Relaxed crystal structures

CdSnBi2 (I-42d), relaxed in r2SCAN+rVV10:
{"group": "I-42d", "cell": {"a": 6.724, "c": 13.279}, "sites": [["Cd", "4a", 0, 0, 0], ["Sn", "4b", 0, 0, 0.5], ["Bi", "8d", 0.2459, 0.25, 0.125]]}

Cs2PtSn3 (P-62m), relaxed in r2SCAN+rVV10:
{"group": "P-62m", "cell": {"a": 8.025, "c": 4.211}, "sites": [["Pt", "1a", 0, 0, 0], ["Sn", "3g", 0.2161, 0, 0.5], ["Cs", "2c", "1/3", "2/3", 0]]}

BaSnAs2 (I4/mcm), relaxed in r2SCAN+rVV10:
{"group": "I4/mcm", "cell": {"a": 7.981, "c": 7.061}, "sites": [["Ba", "4a", 0, 0, 0.25], ["Sn", "4b", 0, 0.5, 0.25], ["As", "8h", 0.1771, 0.6771, 0]]}

BaSnAs2 (I4/mcm), relaxed in r2SCANh:
{"group": "I4/mcm", "cell": {"a": 8.03, "c": 7.089}, "sites": [["Ba", "4a", 0, 0, 0.25], ["Sn", "4b", 0, 0.5, 0.25], ["As", "8h", 0.1749, 0.6749, 0]]}

RaSnAs2 (I4/mcm), relaxed in r2SCAN+rVV10:
{"group": "I4/mcm", "cell": {"a": 8.134, "c": 7.181}, "sites": [["Ra", "4a", 0, 0, 0.25], ["Sn", "4b", 0, 0.5, 0.25], ["As", "8h", 0.1721, 0.6721, 0]]}

SrSnAs2 (I4/mcm), relaxed in r2SCAN+rVV10:
{"group": "I4/mcm", "cell": {"a": 7.737, "c": 6.907}, "sites": [["Sr", "4a", 0, 0, 0.25], ["Sn", "4b", 0, 0.5, 0.25], ["As", "8h", 0.1849, 0.6849, 0]]}

BaSnAs2 (I-42d), relaxed in r2SCAN+rVV10:
{"group": "I-42d", "cell": {"a": 7.686, "c": 8.42}, "sites": [["Ba", "4a", 0, 0, 0], ["Sn", "4b", 0, 0, 0.5], ["As", "8d", 0.3195, 0.25, 0.125]]}

BaSnSb2 (I4/mcm), relaxed in r2SCAN+rVV10:
{"group": "I4/mcm", "cell": {"a": 8.455, "c": 7.486}, "sites": [["Ba", "4a", 0, 0, 0.25], ["Sn", "4b", 0, 0.5, 0.25], ["Sb", "8h", 0.1828, 0.6828, 0]]}

SrSnAs2 (C2/c), relaxed in r2SCAN+rVV10:
{"group": "C2/c", "cell": {"a": 11.411, "b": 11.24, "c": 14.752, "beta": 100.41}, "sites": [["Sr", "8f", 0.0115, 0.1687, 0.3885], ["Sr", "8f", 0.208, 0.4558, 0.1303], ["Sn", "8f", 0.1008, 0.1854, 0.6462], ["Sn", "8f", 0.1419, 0.4374, 0.8481], ["As", "4e", 0, 0.4033, 0.25], ["As", "4e", 0, 0.9515, 0.25], ["As", "8f", 0.0072, 0.3548, 0.9583], ["As", "8f", 0.1733, 0.0236, 0.5412], ["As", "8f", 0.2327, 0.199, 0.2451]]}

SrSnAs2 (R-3m), relaxed in r2SCAN+rVV10:
{"group": "R-3m", "cell": {"a": 4.127, "c": 21.284}, "sites": [["Sr", "3a", 0, 0, 0], ["Sn", "3b", 0, 0, 0.5], ["As", "6c", 0, 0, 0.2375]]}
